Relaxed surfaces of TaAs2 (C2/m)

Miller indices refer to the conventional cell with roughly a = 9.3 Å, b = 3.4 Å, c = 7.8 Å, beta = 119.7°. A slab's termination, or an adsorbate's site, needn't be the most stable one. Unless it was free, the lattice is the bulk crystal's, which may come from another functional.

A (20-1) slab (12 As and 6 Ta atoms), relaxed in r2SCAN:
18
Lattice="3.4171 0 0 1.7086 6.8184 0 0 0 26.9404" pbc="T T F"
As 3.417 1.055 7.441
As 1.709 4.084 7.624
Ta 3.417 5.996 8.316
Ta 1.709 1.943 9.37
As 3.417 3.909 9.904
As 3.417 0.006 10.214
As 1.709 1.668 12.088
As 3.417 4.593 12.326
Ta 1.709 6.536 12.932
Ta 3.417 2.51 14.008
As 1.709 4.453 14.614
As 1.709 0.559 14.853
As 3.417 2.222 16.726
As 1.709 5.137 17.037
Ta 1.709 0.285 17.57
Ta 1.709 3.05 18.624
As 3.417 4.962 19.317
As 3.417 1.173 19.499

A (111) slab (20 As and 10 Ta atoms), relaxed in r2SCAN:
30
Lattice="4.9846 0 0 2.4659 8.1498 0 0 0 26.4616" pbc="T T F"
As 3.071 6.655 7.193
Ta 4.504 0.814 7.817
As 4.429 3.457 7.819
As 2.069 1.796 7.894
As 5.513 6.733 8.147
Ta 1.98 4.509 8.335
As 4.703 0.348 10.23
Ta 3.283 2.656 10.22
As 3.257 5.349 10.496
As 5.793 3.659 10.57
Ta 5.771 6.357 10.925
As 1.967 0.484 11.056
As 3.506 2.102 12.79
Ta 2.131 4.414 12.807
As 4.65 5.425 13.238
As 7.089 7.085 13.223
As 0.783 2.259 13.671
Ta 4.624 8.097 13.654
As 2.322 3.877 15.406
Ta 5.969 6.154 15.536
As 3.481 0.701 15.892
As 3.498 7.161 15.966
Ta 1.006 1.704 16.241
As 4.57 4.013 16.231
Ta 4.775 8.001 18.127
As 6.226 5.777 18.314
As 4.844 0.904 18.643
As 2.22 2.565 18.567
Ta 4.769 3.547 18.645
As 3.683 5.856 19.269

A (10-1) slab (16 As and 8 Ta atoms), relaxed in r2SCAN:
24
Lattice="3.4171 0 0 0 8.7185 0 0 0 28.7215" pbc="T T F"
As 0 2.622 7.515
As 0 6.251 8.003
Ta 1.709 4.4 8.703
Ta 1.709 1.467 9.236
As 0 8.132 9.575
As 0 3.187 10.424
As 1.709 5.61 11.098
As 1.709 0.637 11.741
Ta 0 7.389 12.222
Ta 0 4.424 12.844
As 1.709 2.445 13.352
As 1.709 6.187 13.993
As 0 8.566 14.729
As 0 3.59 15.37
Ta 1.709 1.611 15.878
Ta 1.709 7.364 16.499
As 0 5.397 16.981
As 0 0.424 17.623
As 1.709 2.847 18.298
As 1.709 6.62 19.147
Ta 0 4.567 19.486
Ta 0 1.634 20.019
As 1.709 8.502 20.719
As 1.709 3.412 21.207

A (001) slab (16 As and 8 Ta atoms), relaxed in r2SCAN:
24
Lattice="4.9846 0 0 2.3426 6.4203 0 0 0 28.0617" pbc="T T F"
As 3.208 4.271 7.581
As 5.505 1.636 7.738
Ta 1.894 3.068 9.319
Ta 3.006 6.057 9.322
As 4.273 2.076 9.938
As 5.518 5.273 9.959
As 1.807 1.167 11.365
As 2.977 4.38 11.459
Ta 4.335 0.239 11.972
Ta 5.497 3.466 11.967
As 4.139 2.132 13.858
As 5.306 5.347 13.855
As 1.861 2.964 14.217
As 3.036 6.17 14.22
Ta 5.488 1.631 16.107
Ta 6.65 4.857 16.102
As 3.023 0.716 16.616
As 4.193 3.929 16.71
As 1.727 3.02 18.137
As 2.824 6.243 18.115
Ta 4.106 2.028 18.756
Ta 5.337 5.459 18.753
As 5.48 3.46 20.337
As 2.792 0.825 20.494

A (310) slab (20 As and 10 Ta atoms), relaxed in r2SCAN:
30
Lattice="6.9426 0 0 2.6114 7.3487 0 0 0 24.5976" pbc="T T F"
As 2.575 0.645 7.357
As 6.644 4.609 7.692
As 2.319 5.254 7.986
Ta 1.39 2.802 8.28
Ta 7.392 7.084 8.314
As 3.962 2.286 8.599
As 6.697 1.174 9.528
As 3.947 5.577 9.9
Ta 2.339 0.779 10.153
Ta 5.845 3.725 10.196
As 6.763 6.172 10.496
As 1.498 3.292 10.807
As 4.183 2.128 11.67
Ta 6.789 1.682 12.235
As 8.452 6.553 12.183
Ta 3.321 4.594 12.362
As 4.269 7.071 12.414
As 5.927 4.147 12.927
As 1.67 2.983 13.79
As 3.347 0.103 14.102
Ta 4.266 2.55 14.401
Ta 7.771 5.497 14.444
As 6.164 0.698 14.697
As 3.413 5.101 15.07
As 6.149 3.99 15.999
Ta 1.778 3.473 16.318
Ta 5.33 6.541 16.284
As 0.849 1.022 16.611
As 3.467 1.667 16.906
As 7.535 5.631 17.24

A (11-1) slab (20 As and 10 Ta atoms), relaxed in r2SCAN:
30
Lattice="4.9846 0 0 -0.1762 7.027 0 0 0 29.6712" pbc="T T F"
As 0.008 3.579 7.483
As 1.748 0.792 7.661
Ta 0.561 5.73 8.711
Ta 4.298 1.318 8.801
As 3.047 6.017 9.52
As 0.708 3.337 9.835
As 2.995 2.774 10.49
As 0.624 0.18 10.88
Ta 4.319 4.826 11.63
Ta 3.139 0.478 11.867
As 1.839 5.166 12.662
As 4.504 2.524 12.943
As 1.78 1.927 13.635
As 4.27 6.303 13.919
Ta 3.137 3.96 14.717
Ta 1.794 6.653 14.954
As 0.662 4.31 15.753
As 3.328 1.659 16.037
As 0.604 1.062 16.729
As 3.092 5.447 17.009
Ta 1.969 3.108 17.805
Ta 0.613 5.787 18.041
As 4.484 3.406 18.791
As 2.113 0.812 19.181
As 4.4 0.249 19.836
As 1.885 4.597 20.151
Ta 0.81 2.268 20.871
Ta 4.37 4.883 20.961
As 3.359 2.794 22.01
As 0.115 0.007 22.188

A (11-3) slab (24 As and 12 Ta atoms), relaxed in r2SCAN:
36
Lattice="4.9846 0 0 2.1664 10.7134 0 0 0 26.8438" pbc="T T F"
As 6.476 9.748 7.298
As 0.786 0.954 7.463
As 3.118 3.584 8.145
Ta 3.204 1.105 8.438
Ta 5.532 3.247 9.213
As 3.102 7.166 9.207
As 5.559 6.016 9.364
Ta 2.854 9.744 9.533
As 5.372 9.334 10.428
As 1.789 1.35 10.525
As 1.862 4.505 11.225
Ta 4.275 0.972 11.319
As 4.215 3.681 11.45
Ta 1.704 7.167 11.505
As 2.772 9.536 12.246
As 4.187 6.861 12.578
As 0.679 2.083 13.315
Ta 5.29 9.233 13.258
As 2.958 1.167 13.529
Ta 5.499 4.73 13.585
As 1.617 7.102 14.265
As 3.031 4.427 14.598
Ta 4.1 6.796 15.339
As 6.573 10.282 15.394
Ta 4.347 2.277 15.525
As 3.942 9.458 15.619
As 1.848 1.9 16.319
As 5.416 4.629 16.415
Ta 2.949 4.218 17.311
As 5.229 7.947 17.48
Ta 3.09 0.002 17.631
As 2.702 6.797 17.637
Ta 0.433 2.144 18.406
As 2.685 10.379 18.698
As 2.851 2.295 19.381
As 4.312 4.214 19.546

A (30-1) slab (28 As and 14 Ta atoms), relaxed in r2SCAN:
42
Lattice="3.4171 0 0 0 20.4342 0 0 0 26.4318" pbc="T T F"
As 0 3.52 7.265
As 0 7.284 8.036
Ta 1.709 5.264 8.487
Ta 0 1.319 8.798
As 1.709 19.823 8.863
As 1.709 10.24 9.04
As 1.709 13.971 9.589
As 1.709 3.02 9.752
Ta 1.709 7.741 10.135
Ta 0 12 10.127
As 0 5.675 10.526
As 0 16.943 10.529
As 0 9.561 11.076
As 0 0.371 11.248
Ta 1.709 18.741 11.547
Ta 0 14.448 11.678
As 1.709 3.118 12.149
As 1.709 12.38 12.151
As 1.709 16.303 12.555
As 1.709 6.972 12.782
Ta 0 4.884 13.129
Ta 1.709 0.725 13.302
As 0 19.07 13.649
As 0 9.74 13.877
As 0 2.49 14.283
As 0 13.663 14.281
Ta 1.709 11.595 14.754
Ta 0 7.302 14.885
As 1.709 5.237 15.184
As 1.709 16.481 15.355
As 1.709 9.099 15.903
As 1.709 20.368 15.906
Ta 1.709 14.043 16.305
Ta 0 18.302 16.296
As 0 2.589 16.68
As 0 12.071 16.843
As 0 15.803 17.391
Ta 1.709 4.29 17.634
As 0 6.22 17.569
Ta 0 0.345 17.945
As 1.709 18.758 18.396
As 1.709 2.088 19.167

A (110) slab (20 As and 10 Ta atoms), relaxed in r2SCAN:
30
Lattice="4.9846 0 0 -1.3475 6.8989 0 0 0 30.0552" pbc="T T F"
As 0.467 1.046 7.576
As -0.769 4.15 8.1
Ta 3.081 1.862 8.308
As 1.687 3.962 9.028
Ta 3.132 6.257 9.356
As 2.001 0.114 9.98
As 4.42 1.756 10.617
Ta 1.951 2.516 11.36
As 3.35 4.794 11.462
As 0.608 4.585 12.335
Ta 1.961 6.897 12.393
As 0.834 0.778 13.14
As 3.273 2.344 13.758
Ta 0.803 3.109 14.538
As 2.164 5.41 14.586
Ta 2.139 0.596 15.518
As -0.57 5.194 15.469
As 4.653 1.362 16.297
As 2.108 2.927 16.915
Ta -0.367 3.707 17.662
As 0.986 6.018 17.72
As 3.229 5.81 18.594
Ta 0.99 1.19 18.695
As 3.506 1.949 19.438
As 0.94 3.591 20.075
Ta 3.447 4.347 20.699
As -0.093 6.642 21.027
Ta -0.139 1.843 21.747
As 2.363 6.454 21.955
As 2.475 2.659 22.479

A (112) slab (20 As and 10 Ta atoms), relaxed in r2SCAN:
30
Lattice="4.9846 0 0 1.2946 10.2886 0 0 0 24.6345" pbc="T T F"
As 5.909 7.75 7.355
As 4.459 4.462 7.803
Ta 2.021 5.561 8.171
As 2.049 2.819 8.26
Ta 4.489 1.867 8.436
As 1.994 9.727 8.499
As 4.36 10.057 9.394
As 3.292 6.857 10.037
Ta 5.794 7.924 10.099
Ta 3.3 4.185 10.347
As 0.833 5.257 10.493
As 4.712 1.919 10.884
As 1.961 2.308 11.684
As 2.091 9.265 12.036
Ta 3.307 0.057 12.161
Ta 2.154 6.575 12.473
As 4.664 7.656 12.599
As 3.499 4.324 12.951
As 0.748 4.714 13.75
As 4.627 1.375 14.142
Ta 2.16 2.447 14.288
Ta 5.946 8.997 14.536
As 3.463 10.064 14.598
As 2.395 6.864 15.24
As 4.761 7.194 16.135
Ta 0.971 4.765 16.199
As 3.411 3.814 16.375
Ta 3.439 1.072 16.464
As 1.001 2.17 16.832
As 5.831 9.171 17.279

A (40-3) slab (20 As and 10 Ta atoms), relaxed in r2SCAN:
30
Lattice="3.4171 0 0 1.7086 14.9358 0 0 0 26.3421" pbc="T T F"
As 3.417 2.066 7.499
As 3.417 5.456 8.818
As 1.709 13.439 8.846
Ta 1.708 0.515 8.927
Ta 1.709 3.455 9.085
As 3.417 10.416 9.579
As 3.417 1.887 10.48
As 3.418 6.84 10.827
Ta 1.708 8.925 10.982
Ta 1.709 11.893 11.128
As 3.417 13.943 11.068
As 1.709 4.005 11.708
As 3.417 10.316 12.548
As 1.709 0.392 13.133
Ta 3.417 2.427 13.153
Ta 3.417 5.479 13.189
As 1.708 7.514 13.209
As 1.709 12.526 13.794
As 1.708 3.901 14.634
Ta 3.417 10.95 15.214
As 1.709 8.899 15.274
Ta 3.417 13.917 15.36
As 3.417 1.066 15.515
As 3.417 6.02 15.862
As 1.709 12.426 16.763
Ta 1.708 4.451 17.257
Ta 1.709 7.391 17.415
As 3.417 2.45 17.524
As 3.416 9.403 17.497
As 3.417 5.841 18.843

A (40-1) slab (20 As and 10 Ta atoms), relaxed in r2SCAN:
30
Lattice="3.4171 0 0 1.7086 13.8816 0 0 0 26.1743" pbc="T T F"
As 3.417 3.527 7.261
As 3.417 7.193 8.404
As 3.418 13.126 8.406
Ta 3.417 1.172 8.542
Ta 1.708 5.141 8.655
As 1.708 2.767 9.67
As 1.708 10.063 9.728
Ta 1.709 7.442 10.536
As 3.417 5.346 10.726
Ta 3.417 11.74 10.948
As 1.709 13.828 10.87
As 3.417 9.188 11.646
As 1.709 2.606 12.065
Ta 1.709 0.088 12.951
As 1.708 6.397 13.098
As 1.709 11.844 13.076
Ta 3.417 4.272 13.224
As 3.417 1.754 14.109
As 3.417 9.053 14.528
Ta 3.417 6.501 15.226
As 1.709 4.413 15.304
As 3.417 12.895 15.449
Ta 1.709 10.799 15.638
As 1.709 8.178 16.446
As 3.417 1.592 16.504
Ta 1.709 13.1 17.52
Ta 1.709 3.187 17.632
As 3.417 5.116 17.768
As 3.417 11.048 17.77
As 1.709 0.833 18.914

A (40-1) slab (32 As and 16 Ta atoms), relaxed in r2SCAN:
48
Lattice="3.4171 0 0 1.7086 13.8816 0 0 0 33.0254" pbc="T T F"
As 3.417 3.562 7.262
As 3.417 7.206 8.425
As 3.418 13.186 8.428
Ta 3.417 1.235 8.555
Ta 1.708 5.145 8.685
As 1.708 2.785 9.729
As 1.708 10.093 9.72
Ta 1.709 7.449 10.551
As 3.417 5.354 10.76
Ta 3.417 11.734 10.927
As 1.709 13.84 10.869
As 3.417 9.188 11.698
As 1.709 2.59 12.119
Ta 1.709 0.08 12.98
As 1.709 11.84 13.031
As 1.709 6.356 13.081
Ta 3.417 4.24 13.28
As 3.417 1.723 14.208
As 3.417 9.046 14.25
Ta 3.417 6.528 15.183
As 1.709 4.411 15.357
As 3.417 12.804 15.423
Ta 1.709 10.684 15.498
As 1.709 8.181 16.376
As 3.417 1.571 16.649
Ta 1.709 12.949 17.527
As 3.417 10.83 17.602
As 3.417 5.34 17.668
Ta 1.709 3.224 17.842
As 1.709 0.705 18.775
As 1.709 8.029 18.817
Ta 1.709 5.512 19.746
As 3.417 3.396 19.945
Ta 3.417 9.671 20.045
As 1.708 11.794 19.995
As 3.417 7.162 20.906
As 1.709 0.564 21.327
Ta 3.417 11.899 22.099
As 1.709 9.793 22.157
As 1.709 4.397 22.265
Ta 3.417 2.302 22.475
As 3.417 6.967 23.297
As 1.709 13.54 23.306
Ta 3.417 4.607 24.341
Ta 1.709 8.517 24.471
As 1.709 2.546 24.601
As 3.417 10.447 24.598
As 1.709 6.19 25.763
